Relaxed crystal structures

La7Ge3 (P63mc), relaxed in r2SCAN:
{"group": "P6_3mc", "cell": {"a": 10.668, "c": 6.53}, "sites": [["La", "2b", "1/3", "2/3", 0], ["La", "6c", 0.1238, 0.8762, 0.1896], ["La", "6c", 0.465, 0.535, 0.4461], ["Ge", "6c", 0.1909, 0.8091, 0.7357]]}

AcSn5 (Immm), relaxed in r2SCAN:
{"group": "Immm", "cell": {"a": 4.535, "b": 7.033, "c": 11.158}, "sites": [["Ac", "2a", 0, 0, 0], ["Sn", "2d", 0.5, 0, 0.5], ["Sn", "8l", 0, 0.2084, 0.3327]]}

AcSn5 (P6/mmm), relaxed in r2SCAN:
{"group": "P6/mmm", "cell": {"a": 5.421, "c": 6.84}, "sites": [["Ac", "1a", 0, 0, 0], ["Sn", "1b", 0, 0, 0.5], ["Sn", "4h", "1/3", "2/3", 0.282]]}

La3Si2 (P4/mbm), relaxed in r2SCAN:
{"group": "P4/mbm", "cell": {"a": 7.954, "c": 4.471}, "sites": [["La", "2a", 0, 0, 0], ["La", "4h", 0.1763, 0.6763, 0.5], ["Si", "4g", 0.3915, 0.8915, 0]]}

Y3Ge5 (Fdd2), relaxed in r2SCAN:
{"group": "Fdd2", "cell": {"a": 5.77, "b": 17.351, "c": 13.749}, "sites": [["Y", "8a", 0, 0, 0], ["Y", "16b", 0.0115, 0.1674, 0.5075], ["Ge", "8a", 0, 0, 0.4439], ["Ge", "16b", -0.0021, 0.1627, 0.0865], ["Ge", "16b", 0.0573, 0.1846, 0.9057]]}

LaSi2 (I41/amd), relaxed in PBEsol:
{"group": "I4_1/amd", "origin": 2, "cell": {"a": 4.264, "c": 13.853}, "sites": [["La", "4a", 0, 0.75, 0.125], ["Si", "8e", 0, 0.25, 0.2903]]}
